Relaxed crystal structures

NaNiO2 (Cmcm), relaxed in r2SCAN+U:
{"group": "Cmcm", "cell": {"a": 2.824, "b": 5.324, "c": 10.522}, "sites": [["Ni", "4a", 0, 0, 0], ["Na", "4c", 0, 0.6845, 0.25], ["O", "8f", 0, 0.3598, 0.098]]}
